Relaxed structures from a DFT study of Si on Zn's site next to a vacancy of Zn in ZnO (P63mc)

They can include metastable forms and reference structures, such as a clean host or a free molecule. Learned potentials proposed many of the starting structures, and made any amorphous part.

A periodic cell (O150SiZn148), relaxed in r2SCAN:
299
Lattice="16.1778 0 0 -8.0889 14.0103 0 0 0 15.6339" pbc="T T T"
Zn 3.232 1.869 0.011
Zn 6.468 1.872 0.03
Zn 1.612 4.672 0
Zn 4.853 4.672 0.013
Zn 8.093 4.664 0.018
Zn -3.235 7.469 0.001
Zn -0.001 7.473 0
Zn 3.233 7.477 0.002
Zn 6.469 7.473 0.003
Zn 9.708 7.469 0.002
Zn -4.854 10.271 0.005
Zn -1.617 10.276 0.012
Zn -6.476 13.077 -0.001
Zn -3.234 13.077 0.02
Zn 0.003 13.073 0.018
O 12.936 1.864 1.922
O 3.231 13.083 1.936
O 6.475 13.075 1.944
O 0 1.872 1.959
O 3.236 1.866 1.992
O 6.464 1.872 2.01
O 9.709 1.87 1.955
O -1.617 4.671 1.959
O 1.614 4.672 1.979
O 4.855 4.67 1.996
O 8.09 4.66 2.002
O 11.313 4.665 1.972
O -3.237 7.47 1.98
O -0.002 7.476 1.979
O 3.233 7.476 1.982
O 6.47 7.471 1.982
O 9.708 7.468 1.981
O -4.852 10.271 1.984
O -1.618 10.281 1.994
O 1.619 10.281 1.977
O 4.851 10.271 1.963
O 8.089 10.272 1.973
O -6.472 13.077 1.977
O -3.231 13.078 2.004
O -0.003 13.077 1.996
Zn 1.601 0.935 2.606
Zn 4.844 0.935 2.625
Zn 8.105 0.943 2.586
Zn 11.334 0.936 2.586
Zn 14.549 0.935 2.574
Zn -0.01 3.733 2.604
Zn 3.225 3.74 2.608
Zn 6.469 3.744 2.631
Zn 9.716 3.721 2.626
Zn 12.944 3.722 2.578
Zn -1.618 6.529 2.605
Zn 1.614 6.54 2.607
Zn 4.849 6.546 2.61
Zn 8.089 6.54 2.605
Zn 11.326 6.528 2.606
Zn -3.236 9.334 2.609
Zn 0.008 9.342 2.609
Zn 3.238 9.348 2.61
Zn 6.466 9.347 2.604
Zn 9.701 9.338 2.604
Zn -4.864 12.138 2.603
Zn -1.614 12.142 2.628
Zn 1.637 12.15 2.603
Zn 8.078 12.144 2.598
Zn 4.852 12.15 2.573
O 14.557 0.924 4.537
O 12.938 3.737 4.541
O 4.861 12.148 4.537
O 1.612 0.934 4.584
O 4.858 0.941 4.624
O 8.089 0.943 4.576
O 11.308 0.948 4.555
O -0.008 3.732 4.58
O 3.228 3.739 4.589
O 6.467 3.723 4.631
O 9.707 3.699 4.615
O -1.617 6.535 4.581
O 1.618 6.541 4.586
O 4.849 6.539 4.592
O 8.086 6.531 4.585
O 11.323 6.527 4.587
O -3.23 9.341 4.591
O 0.007 9.347 4.588
O 6.466 9.341 4.58
O 9.705 9.334 4.583
O 3.232 9.354 4.589
O -4.857 12.139 4.584
O 8.091 12.136 4.574
O -1.604 12.157 4.628
O 1.604 12.163 4.584
Zn -0.034 1.858 5.217
Zn 3.21 1.875 5.21
Zn 6.482 1.859 5.17
Zn 12.932 1.855 5.246
Zn 11.342 4.65 5.205
Zn -1.638 4.653 5.216
Zn 1.597 4.671 5.212
Zn 4.835 4.679 5.212
Zn 8.106 4.671 5.212
Zn -3.234 7.462 5.209
Zn -0.004 7.472 5.209
Zn 3.229 7.488 5.212
Zn 6.47 7.48 5.211
Zn 9.709 7.467 5.209
Zn -4.859 10.266 5.207
Zn -1.61 10.265 5.21
Zn 1.624 10.298 5.222
Zn 4.854 10.305 5.218
Zn 8.084 10.275 5.209
Zn -6.485 13.076 5.208
Zn -3.254 13.067 5.206
Zn 0.018 13.099 5.164
Zn 3.265 13.109 5.24
Zn 6.463 13.084 5.2
Zn 9.734 1.829 5.254
O 13.083 1.954 7.124
O 3.244 12.95 7.12
O 9.267 1.835 7.216
O 0.036 1.862 7.186
O 3.271 1.872 7.193
O 4.864 4.639 7.197
O 11.294 4.64 7.187
O -1.614 4.707 7.187
O 1.615 4.674 7.191
O 8.087 4.663 7.19
O -3.24 7.48 7.189
O -0.002 7.49 7.188
O 3.231 7.483 7.192
O 6.472 7.457 7.188
O 9.713 7.461 7.187
O -4.844 10.268 7.186
O -1.603 10.321 7.196
O 1.576 10.313 7.2
O 4.87 10.262 7.187
O 8.103 10.262 7.187
O -6.454 13.073 7.186
O -3.235 13.072 7.188
O 6.5 13.064 7.172
O 6.623 1.71 7.299
O -0.042 13.398 7.276
Zn 1.619 0.931 7.814
Zn 4.802 0.892 7.847
Zn 14.517 0.933 7.797
Si 8.037 0.966 7.806
Zn -0.028 3.725 7.799
Zn 3.214 3.742 7.825
Zn 9.709 3.703 7.815
Zn 12.941 3.698 7.812
Zn 6.486 3.776 7.826
Zn -1.616 6.546 7.821
Zn 1.61 6.544 7.814
Zn 4.845 6.542 7.808
Zn 8.095 6.54 7.814
Zn 11.329 6.515 7.809
Zn -3.225 9.342 7.814
Zn 0.001 9.342 7.83
Zn 6.473 9.338 7.811
Zn 9.713 9.328 7.815
Zn 3.229 9.377 7.795
Zn -4.866 12.123 7.82
Zn 8.092 12.137 7.811
Zn -1.644 12.153 7.833
Zn 1.711 12.187 7.838
Zn 4.843 12.19 7.797
O 8.045 0.946 9.475
O 1.638 0.929 9.793
O 4.859 0.926 9.804
O 14.585 0.925 9.787
O 0.006 3.739 9.785
O 3.241 3.733 9.8
O 6.473 3.725 9.784
O 9.683 3.743 9.78
O 12.944 3.754 9.796
O 1.618 6.541 9.793
O 4.854 6.531 9.788
O 8.087 6.536 9.792
O 11.323 6.537 9.789
O -1.616 6.55 9.799
O -0.008 9.346 9.804
O 3.228 9.343 9.78
O 6.479 9.327 9.791
O 9.714 9.334 9.794
O -3.229 9.35 9.792
O -4.845 12.139 9.796
O 1.591 12.145 9.788
O 4.87 12.119 9.785
O 8.102 12.133 9.791
O -1.614 12.166 9.791
O 11.313 0.92 10.012
Zn 12.932 1.849 10.344
Zn 0.002 1.867 10.404
Zn 3.226 1.873 10.44
Zn 6.434 1.89 10.429
Zn 9.771 1.892 10.376
Zn -1.617 4.67 10.411
Zn 1.612 4.673 10.419
Zn 4.846 4.677 10.431
Zn 8.087 4.683 10.435
Zn 11.329 4.664 10.412
Zn -3.238 7.473 10.418
Zn 0.001 7.474 10.428
Zn 3.236 7.478 10.413
Zn 6.47 7.47 10.424
Zn 9.708 7.468 10.423
Zn -4.855 10.268 10.428
Zn -1.618 10.277 10.431
Zn 1.621 10.272 10.42
Zn 4.858 10.267 10.407
Zn 8.09 10.269 10.417
Zn -6.474 13.074 10.423
Zn 0.009 13.06 10.415
Zn 3.261 13.083 10.373
Zn 6.471 13.075 10.404
Zn -3.25 13.066 10.45
O 0.018 1.869 12.388
O 3.248 1.869 12.411
O 6.478 1.859 12.374
O 9.649 1.88 12.365
O 12.965 1.884 12.383
O -1.611 4.681 12.393
O 1.625 4.672 12.398
O 4.858 4.663 12.404
O 8.077 4.672 12.403
O 11.313 4.672 12.391
O -3.238 7.479 12.398
O 0.002 7.478 12.405
O 3.237 7.471 12.393
O 6.471 7.463 12.402
O 9.704 7.468 12.401
O -4.849 10.276 12.405
O -1.617 10.288 12.405
O 1.608 10.275 12.396
O 4.856 10.259 12.389
O 8.094 10.267 12.396
O 3.23 13.039 12.396
O -6.46 13.075 12.401
O -3.232 13.079 12.415
O -0.01 13.105 12.364
O 6.479 13.069 12.389
Zn 11.324 0.933 12.9
Zn 1.619 0.933 13.028
Zn 4.856 0.935 13.047
Zn 14.56 0.937 12.993
Zn -0.002 3.735 13.014
Zn 3.232 3.74 13.039
Zn 6.473 3.733 13.041
Zn 9.703 3.733 13.022
Zn 12.945 3.734 13.002
Zn -1.619 6.54 13.024
Zn 1.619 6.54 13.027
Zn 4.851 6.538 13.032
Zn 8.089 6.539 13.039
Zn 11.326 6.535 13.026
Zn -3.232 9.341 13.036
Zn -0.001 9.341 13.035
Zn 3.234 9.343 13.019
Zn 6.473 9.337 13.021
Zn 9.708 9.337 13.029
Zn -4.854 12.139 13.043
Zn -1.611 12.149 13.041
Zn 1.616 12.147 13.016
Zn 4.855 12.137 13.005
Zn 8.091 12.139 13.016
Zn 8.09 0.941 13.062
O 11.313 0.937 14.923
O 1.624 0.934 15.006
O 4.859 0.936 15.021
O 8.078 0.934 15.026
O 14.566 0.933 14.979
O 0.003 3.739 14.993
O 3.238 3.736 15.017
O 6.47 3.731 15.016
O 9.7 3.738 14.999
O 12.938 3.745 14.988
O -1.618 6.543 15.003
O 1.618 6.54 15.006
O 4.851 6.535 15.011
O 8.087 6.531 15.017
O 11.324 6.539 15.004
O -3.232 9.343 15.013
O -0.003 9.345 15.013
O 3.231 9.34 14.998
O 6.472 9.335 15
O 9.709 9.337 15.007
O -4.846 12.143 15.02
O -1.617 12.147 15.014
O 1.602 12.145 14.995
O 4.854 12.137 14.989
O 8.097 12.137 14.994
Zn -0.006 1.869 15.617
Zn 9.728 1.865 15.608
Zn 12.93 1.859 15.573
Zn -1.62 4.667 15.617
Zn 11.323 4.667 15.627
Zn 1.621 10.28 15.632
Zn 4.852 10.276 15.621
Zn 8.087 10.273 15.629
Zn 3.236 13.093 15.584
Zn 6.472 13.077 15.603

A periodic cell (O150SiZn148, charge +2, net moment 2 μB), relaxed in HSEsol:
299
Lattice="16.0773 0 0 -8.0386 13.9233 0 0 0 15.5023" pbc="T T T"
Zn 0.003 1.82 0.009
Zn 3.209 1.82 0.009
Zn 6.439 1.863 0
Zn 12.851 1.863 0
Zn -1.604 4.631 0.001
Zn 1.606 4.642 0.027
Zn 4.817 4.631 0.001
Zn 0.001 7.422 -0.001
Zn 3.212 7.422 -0.001
Zn -4.843 10.179 0.014
Zn -1.602 10.203 0.007
Zn 4.814 10.203 0.007
Zn 8.055 10.179 0.014
Zn -3.203 13.023 0.025
Zn 6.415 13.023 0.025
Si -6.432 13.003 0.069
O -6.432 12.929 1.738
O -0.005 1.838 1.97
O 3.218 1.838 1.97
O 6.427 1.85 1.957
O 9.645 1.852 1.952
O 12.863 1.85 1.957
O -1.605 4.631 1.958
O 1.606 4.628 1.976
O 4.818 4.631 1.958
O 8.036 4.638 1.953
O 11.254 4.638 1.953
O -3.217 7.424 1.951
O -0.001 7.42 1.959
O 3.214 7.42 1.959
O 6.43 7.424 1.951
O 9.645 7.425 1.952
O -4.83 10.206 1.956
O -1.614 10.209 1.965
O 1.606 10.207 1.959
O 4.826 10.209 1.965
O 8.043 10.206 1.956
O -3.231 12.993 1.963
O -0.007 12.991 1.951
O 3.22 12.991 1.951
O 6.444 12.993 1.963
Zn 4.838 0.932 2.606
Zn 8.043 0.924 2.58
Zn 11.248 0.924 2.58
Zn 14.452 0.932 2.606
Zn 1.606 0.956 2.576
Zn -0.007 3.709 2.594
Zn 3.22 3.709 2.594
Zn 6.434 3.712 2.582
Zn 9.645 3.71 2.576
Zn 12.856 3.712 2.582
Zn -1.61 6.493 2.58
Zn 1.606 6.497 2.588
Zn 4.823 6.493 2.58
Zn 8.037 6.492 2.58
Zn 11.253 6.492 2.58
Zn -3.208 9.267 2.59
Zn 0.001 9.277 2.585
Zn 3.212 9.277 2.585
Zn 6.421 9.267 2.59
Zn 9.645 9.259 2.601
Zn -4.78 12.025 2.602
Zn 7.993 12.025 2.602
Zn -1.598 12.06 2.59
Zn 1.606 12.065 2.577
Zn 4.81 12.06 2.591
O 1.606 0.899 4.515
O 8.036 0.924 4.542
O 11.254 0.924 4.542
O 6.429 3.709 4.543
O 9.645 3.711 4.539
O 12.861 3.709 4.543
O -1.612 6.496 4.542
O 1.606 6.496 4.548
O 4.825 6.496 4.542
O 8.039 6.501 4.542
O 11.251 6.501 4.542
O -3.223 9.287 4.547
O -0.004 9.282 4.546
O 3.217 9.282 4.546
O 6.436 9.287 4.547
O -4.838 12.068 4.528
O -1.616 12.064 4.547
O 1.606 12.067 4.539
O 4.828 12.064 4.547
O 8.051 12.068 4.528
O 4.822 0.919 4.557
O 14.468 0.919 4.557
O 0 3.703 4.553
O 3.213 3.703 4.553
O 9.645 9.286 4.551
Zn -0.001 1.849 5.164
Zn 3.214 1.849 5.164
Zn 6.437 1.856 5.169
Zn 9.645 1.855 5.16
Zn 12.853 1.857 5.17
Zn -1.613 4.642 5.165
Zn 1.606 4.643 5.164
Zn 4.826 4.642 5.165
Zn 8.039 4.642 5.16
Zn 11.251 4.642 5.161
Zn -3.218 7.425 5.169
Zn -0.004 7.425 5.165
Zn 3.216 7.425 5.165
Zn 6.431 7.425 5.169
Zn 9.645 7.423 5.175
Zn -4.826 10.204 5.185
Zn -1.609 10.206 5.173
Zn 1.606 10.21 5.163
Zn 4.822 10.206 5.173
Zn 8.038 10.204 5.185
Zn -6.432 12.984 5.192
Zn -3.216 12.987 5.177
Zn 0 12.991 5.167
Zn 3.213 12.991 5.167
Zn 6.429 12.987 5.177
O -0.004 1.853 7.13
O 3.217 1.853 7.13
O 6.432 1.857 7.134
O 9.645 1.857 7.126
O 12.858 1.857 7.134
O -1.613 4.645 7.13
O 1.606 4.643 7.13
O 4.826 4.645 7.13
O 8.038 4.646 7.126
O 11.252 4.646 7.126
O -3.219 7.433 7.133
O -0.004 7.426 7.129
O 3.217 7.426 7.13
O 6.432 7.433 7.133
O 9.645 7.437 7.139
O -4.829 10.217 7.141
O -1.614 10.211 7.137
O 1.606 10.21 7.128
O 4.827 10.211 7.137
O 8.042 10.217 7.141
O -6.432 12.987 7.138
O -3.222 12.988 7.135
O -0.004 12.992 7.131
O 3.217 12.992 7.131
O 6.435 12.988 7.135
Zn 1.606 0.922 7.717
Zn 4.832 0.921 7.738
Zn 8.043 0.925 7.744
Zn 11.247 0.925 7.744
Zn 14.458 0.921 7.738
Zn -0.005 3.721 7.729
Zn 3.218 3.721 7.729
Zn 6.435 3.717 7.743
Zn 9.645 3.714 7.739
Zn 12.855 3.717 7.743
Zn -1.613 6.503 7.746
Zn 1.606 6.505 7.741
Zn 4.825 6.503 7.746
Zn 8.039 6.5 7.747
Zn 11.252 6.5 7.747
Zn -0.001 9.283 7.744
Zn 3.214 9.283 7.744
Zn 1.606 12.065 7.747
Zn -3.221 9.285 7.761
Zn 6.434 9.285 7.761
Zn 9.645 9.287 7.774
Zn -4.824 12.064 7.775
Zn -1.607 12.064 7.755
Zn 4.82 12.065 7.755
Zn 8.037 12.065 7.775
O 1.606 0.942 9.688
O 4.825 0.921 9.716
O 8.039 0.926 9.713
O 11.251 0.926 9.713
O 14.465 0.921 9.716
O -0.001 3.717 9.707
O 3.214 3.717 9.707
O 6.429 3.715 9.714
O 9.645 3.715 9.708
O 12.861 3.715 9.714
O -1.613 6.502 9.716
O 1.606 6.501 9.711
O 4.826 6.502 9.716
O 8.039 6.504 9.715
O 11.251 6.504 9.715
O -3.229 9.294 9.731
O -0.003 9.284 9.711
O 3.215 9.284 9.711
O 6.442 9.294 9.731
O 9.645 9.302 9.746
O -4.826 12.083 9.734
O -1.611 12.07 9.725
O 1.606 12.066 9.715
O 4.824 12.07 9.725
O 8.039 12.083 9.735
Zn 0.007 1.852 10.238
Zn 3.206 1.852 10.238
Zn 6.439 1.859 10.313
Zn 9.645 1.861 10.32
Zn 12.851 1.859 10.313
Zn -1.614 4.649 10.316
Zn 4.827 4.649 10.316
Zn 8.041 4.647 10.321
Zn 11.249 4.647 10.321
Zn 1.606 4.653 10.312
Zn -3.221 7.433 10.328
Zn -0.003 7.431 10.323
Zn 3.216 7.431 10.323
Zn 6.434 7.433 10.328
Zn 9.645 7.432 10.327
Zn -1.607 10.208 10.328
Zn 1.606 10.209 10.325
Zn 4.819 10.208 10.328
Zn -3.212 12.989 10.342
Zn 0.003 12.994 10.329
Zn 3.21 12.994 10.329
Zn 6.425 12.989 10.342
Zn -4.825 10.23 10.361
Zn 8.038 10.23 10.361
Zn -6.432 13.023 10.379
O -0.211 1.981 12.206
O 3.424 1.981 12.206
O 6.435 1.86 12.291
O 9.645 1.862 12.29
O 12.855 1.86 12.291
O -1.607 4.638 12.296
O 1.606 4.649 12.292
O 4.82 4.638 12.296
O 8.038 4.648 12.291
O 11.252 4.648 12.291
O -3.22 7.435 12.301
O -0.005 7.421 12.293
O 3.218 7.421 12.293
O 6.433 7.435 12.301
O 9.645 7.443 12.298
O -1.605 10.203 12.298
O 1.606 10.207 12.294
O 4.818 10.203 12.298
O -6.432 13.011 12.289
O -3.22 12.98 12.335
O -0.005 12.993 12.302
O 3.218 12.993 12.302
O 6.433 12.98 12.335
O -4.819 10.253 12.351
O 8.032 10.253 12.351
Zn 4.893 0.888 12.929
Zn 8.052 0.925 12.909
Zn 11.238 0.925 12.909
Zn 14.397 0.888 12.93
Zn 6.443 3.721 12.909
Zn 9.645 3.719 12.91
Zn 12.847 3.721 12.909
Zn -1.617 6.511 12.911
Zn 1.606 6.522 12.912
Zn 4.829 6.511 12.911
Zn 8.042 6.503 12.908
Zn 11.248 6.503 12.908
Zn -3.214 9.29 12.912
Zn 0.003 9.278 12.911
Zn 3.21 9.278 12.91
Zn 6.427 9.29 12.912
Zn 9.645 9.294 12.9
Zn -1.595 12.046 12.914
Zn 4.808 12.046 12.914
Zn -4.882 12.134 12.867
Zn 1.606 12.06 12.909
Zn 8.094 12.134 12.867
Zn 0.006 3.798 12.951
Zn 3.207 3.798 12.951
O 4.809 0.921 14.875
O 8.03 0.921 14.873
O 11.26 0.921 14.874
O 14.481 0.921 14.875
O 0.023 3.66 14.89
O 3.19 3.66 14.89
O 6.421 3.709 14.872
O 9.645 3.711 14.874
O 12.869 3.709 14.872
O -1.606 6.487 14.876
O 1.606 6.479 14.878
O 4.819 6.487 14.876
O 8.034 6.504 14.874
O 11.257 6.504 14.874
O -3.238 9.316 14.886
O -0.005 9.278 14.878
O 3.218 9.278 14.878
O 6.451 9.316 14.886
O 9.645 9.296 14.875
O -1.656 12.067 14.886
O 1.606 12.063 14.877
O 4.869 12.067 14.886
O -5.079 12.218 15.02
O 8.292 12.218 15.02
O 1.606 0.652 15.19
Zn 9.645 1.853 15.493
Zn 8.036 4.643 15.493
Zn 11.254 4.643 15.493
Zn -3.213 7.429 15.492
Zn 6.426 7.429 15.492
Zn 9.645 7.415 15.493
Zn 1.606 10.204 15.5
Zn -0.006 12.987 15.492
Zn 3.219 12.987 15.492

A periodic cell (O150SiZn148, charge +1, net moment 1 μB), relaxed in HSEsol:
299
Lattice="16.0773 0 0 -8.0386 13.9233 0 0 0 15.5023" pbc="T T T"
Zn 3.216 1.857 0.007
Zn 6.426 1.86 0.02
Zn 1.607 4.646 -0.001
Zn 4.823 4.644 0.006
Zn 8.038 4.638 0.01
Zn 11.247 4.641 0
Zn -3.216 7.426 0
Zn -1.607 10.212 0.004
Zn -3.214 12.995 0.01
Zn 0.001 12.991 0.008
O 4.82 10.206 1.946
O 3.208 12.998 1.935
O 6.435 12.992 1.945
O 0.002 1.859 1.965
O 3.217 1.856 1.977
O 6.421 1.861 1.988
O 9.643 1.858 1.952
O 12.855 1.852 1.954
O -1.608 4.644 1.966
O 1.607 4.645 1.966
O 4.825 4.642 1.976
O 8.036 4.632 1.982
O 11.243 4.637 1.972
O -3.218 7.424 1.968
O -0.001 7.431 1.965
O 3.213 7.431 1.962
O 6.428 7.424 1.961
O 9.646 7.421 1.964
O -4.822 10.206 1.964
O -1.609 10.216 1.974
O 1.608 10.217 1.958
O 8.038 10.206 1.956
O -6.431 12.994 1.964
O -3.212 12.996 1.983
O -0.005 12.994 1.975
Zn 4.82 12.066 2.549
Zn 1.603 0.924 2.579
Zn 4.815 0.926 2.594
Zn 8.042 0.932 2.555
Zn 11.246 0.921 2.559
Zn 14.471 0.92 2.552
Zn -0.001 3.715 2.578
Zn 3.21 3.717 2.58
Zn 6.426 3.72 2.599
Zn 9.645 3.703 2.597
Zn 12.861 3.712 2.558
Zn -1.606 6.501 2.579
Zn 1.607 6.504 2.579
Zn 4.819 6.506 2.58
Zn 8.035 6.5 2.575
Zn 11.252 6.496 2.58
Zn -3.216 9.279 2.581
Zn 0.006 9.286 2.58
Zn 3.216 9.289 2.579
Zn 6.425 9.285 2.573
Zn 9.642 9.28 2.574
Zn -4.83 12.06 2.575
Zn -1.607 12.064 2.595
Zn 1.616 12.068 2.576
Zn 8.035 12.061 2.571
O 8.029 0.932 4.533
O 11.229 0.942 4.537
O 14.467 0.922 4.529
O -0.003 3.711 4.549
O 3.21 3.715 4.55
O 12.859 3.707 4.537
O -1.607 6.498 4.549
O 1.607 6.503 4.547
O 4.818 6.499 4.549
O 8.034 6.491 4.543
O 0.005 9.291 4.548
O 3.209 9.298 4.547
O 6.426 9.283 4.538
O 9.646 9.275 4.541
O -4.826 12.061 4.545
O 1.589 12.088 4.549
O 4.829 12.072 4.504
O 8.041 12.06 4.538
O 1.607 0.925 4.55
O 4.828 0.932 4.582
O 6.426 3.697 4.588
O 9.643 3.68 4.577
O 11.253 6.486 4.552
O -3.211 9.282 4.552
O -1.597 12.079 4.584
Zn 6.437 1.847 5.121
Zn 12.843 1.836 5.071
Zn 0.008 13.014 5.118
Zn 6.427 12.981 5.149
Zn 9.64 1.826 5.195
Zn -0.006 1.852 5.151
Zn 3.2 1.865 5.159
Zn -1.61 4.642 5.152
Zn 1.6 4.649 5.16
Zn 8.045 4.647 5.16
Zn 11.252 4.633 5.154
Zn 4.808 4.652 5.16
Zn -3.218 7.422 5.161
Zn 0.001 7.432 5.159
Zn 3.212 7.442 5.16
Zn 6.428 7.433 5.159
Zn 9.642 7.423 5.156
Zn -4.829 10.202 5.158
Zn -1.603 10.202 5.161
Zn 1.611 10.23 5.171
Zn 4.823 10.231 5.164
Zn 8.034 10.204 5.157
Zn -6.439 12.988 5.16
Zn -3.233 12.984 5.156
Zn 3.234 13.001 5.188
O 13.095 1.981 7.034
O 0.011 1.858 7.124
O 3.241 1.861 7.131
O -1.616 4.639 7.127
O 1.604 4.646 7.129
O 4.832 4.612 7.132
O 8.028 4.64 7.126
O 11.219 4.594 7.131
O -3.22 7.417 7.13
O -0.005 7.437 7.127
O 3.209 7.439 7.128
O 6.427 7.414 7.123
O 9.648 7.411 7.123
O -4.815 10.201 7.125
O 4.835 10.201 7.123
O 8.049 10.193 7.123
O -1.594 10.252 7.133
O 1.572 10.264 7.138
O 3.243 12.914 7.067
O -6.423 12.996 7.127
O -3.219 12.991 7.126
O 6.456 12.98 7.115
O 6.579 1.701 7.235
O 9.21 1.831 7.151
O -0.038 13.312 7.213
Zn 1.618 0.924 7.747
Si 7.987 0.961 7.739
Zn 1.605 6.508 7.747
Zn 4.814 6.503 7.739
Zn 8.035 6.506 7.747
Zn 11.245 6.482 7.744
Zn -3.206 9.279 7.743
Zn 3.207 9.316 7.728
Zn 6.429 9.278 7.743
Zn 9.652 9.268 7.745
Zn -4.837 12.046 7.748
Zn 8.048 12.043 7.746
Zn 4.807 12.093 7.739
Zn 4.772 0.885 7.776
Zn 14.544 0.86 7.785
Zn 0.001 3.716 7.753
Zn 3.202 3.721 7.758
Zn 9.616 3.689 7.76
Zn 6.441 3.752 7.758
Zn 12.849 3.785 7.799
Zn -1.603 6.506 7.752
Zn 0.005 9.289 7.756
Zn -1.638 12.075 7.762
Zn 1.712 12.127 7.764
O 8 0.942 9.4
O 1.618 0.927 9.708
O 4.826 0.921 9.717
O 14.492 0.925 9.719
O 0.003 3.714 9.713
O 3.217 3.709 9.717
O 6.432 3.702 9.701
O 9.626 3.717 9.706
O 12.866 3.723 9.727
O -1.606 6.498 9.712
O 1.605 6.499 9.71
O 4.821 6.491 9.703
O 8.036 6.494 9.71
O 11.254 6.487 9.706
O -3.209 9.286 9.706
O -0.005 9.289 9.716
O 3.208 9.287 9.697
O 6.436 9.273 9.708
O 9.652 9.275 9.709
O -4.819 12.064 9.71
O -1.604 12.089 9.704
O 1.593 12.082 9.701
O 4.84 12.053 9.709
O 8.047 12.062 9.709
O 11.269 0.937 9.86
Zn 12.857 1.839 10.325
Zn 0.011 1.86 10.346
Zn 3.205 1.861 10.35
Zn 6.393 1.877 10.335
Zn 9.724 1.871 10.29
Zn 1.607 4.648 10.338
Zn 4.815 4.649 10.339
Zn 11.248 4.637 10.346
Zn 8.033 4.654 10.348
Zn -3.218 7.424 10.33
Zn 0 7.43 10.336
Zn 3.215 7.434 10.323
Zn 6.427 7.425 10.332
Zn 9.647 7.421 10.333
Zn -4.824 10.203 10.334
Zn -1.608 10.211 10.336
Zn 1.611 10.217 10.325
Zn 4.825 10.207 10.321
Zn 8.04 10.204 10.328
Zn -6.433 12.992 10.335
Zn 0.008 12.974 10.32
Zn 3.242 13.026 10.286
Zn 6.431 12.984 10.338
Zn -1.599 4.645 10.35
Zn -3.23 12.984 10.356
O 6.44 1.848 12.266
O 0.013 1.858 12.305
O 3.225 1.857 12.306
O 9.603 1.861 12.26
O 12.883 1.871 12.315
O -1.604 4.648 12.308
O 1.611 4.642 12.3
O 4.827 4.634 12.297
O 8.03 4.64 12.301
O 11.248 4.638 12.303
O -3.217 7.429 12.294
O -0.001 7.431 12.298
O 3.215 7.426 12.288
O 6.43 7.418 12.295
O 9.646 7.42 12.296
O -4.819 10.211 12.297
O -1.608 10.223 12.295
O 1.599 10.216 12.287
O 4.824 10.202 12.288
O 8.043 10.206 12.292
O -6.422 12.996 12.297
O -3.213 12.998 12.306
O -0.009 13.024 12.255
O 3.212 12.976 12.289
O 6.438 12.994 12.3
Zn 11.251 0.928 12.839
Zn 1.613 0.925 12.926
Zn 4.826 0.928 12.93
Zn 8.04 0.934 12.944
Zn 14.474 0.928 12.918
Zn 0.002 3.715 12.924
Zn 3.214 3.716 12.927
Zn 6.43 3.71 12.926
Zn 9.64 3.707 12.915
Zn 12.864 3.715 12.926
Zn -1.608 6.505 12.922
Zn 1.608 6.503 12.916
Zn 4.82 6.499 12.917
Zn 8.037 6.499 12.924
Zn 11.255 6.497 12.921
Zn -3.212 9.283 12.919
Zn 0 9.286 12.917
Zn 3.212 9.286 12.905
Zn 6.431 9.28 12.907
Zn 9.648 9.279 12.914
Zn -4.823 12.062 12.927
Zn -1.601 12.073 12.922
Zn 1.608 12.075 12.899
Zn 4.82 12.064 12.9
Zn 8.043 12.062 12.911
O 11.246 0.933 14.835
O 1.613 0.928 14.889
O 4.827 0.929 14.89
O 8.029 0.928 14.896
O 14.473 0.929 14.886
O 0.002 3.715 14.887
O 3.218 3.713 14.891
O 6.429 3.707 14.887
O 9.64 3.713 14.879
O 12.858 3.718 14.894
O -1.608 6.502 14.886
O 1.607 6.5 14.881
O 4.82 6.495 14.882
O 8.037 6.491 14.889
O 11.254 6.497 14.885
O -3.212 9.284 14.884
O -0.003 9.287 14.882
O 3.21 9.283 14.87
O 6.431 9.278 14.873
O 9.649 9.279 14.879
O -4.817 12.067 14.89
O -1.607 12.071 14.883
O 1.595 12.071 14.866
O 4.822 12.065 14.87
O 8.045 12.063 14.875
Zn 12.852 1.849 15.476
Zn 0.001 1.857 15.499
Zn 9.656 1.855 15.485
Zn -1.607 4.644 15.499
Zn 0.001 7.43 15.499
Zn 3.214 7.432 15.497
Zn 6.428 7.427 15.497
Zn 9.645 7.424 15.499
Zn -4.824 10.206 15.499
Zn 1.609 10.216 15.492
Zn 4.821 10.209 15.484
Zn 8.037 10.207 15.492
Zn -6.433 12.992 15.5
Zn 3.213 13.003 15.463
Zn 6.432 12.989 15.481
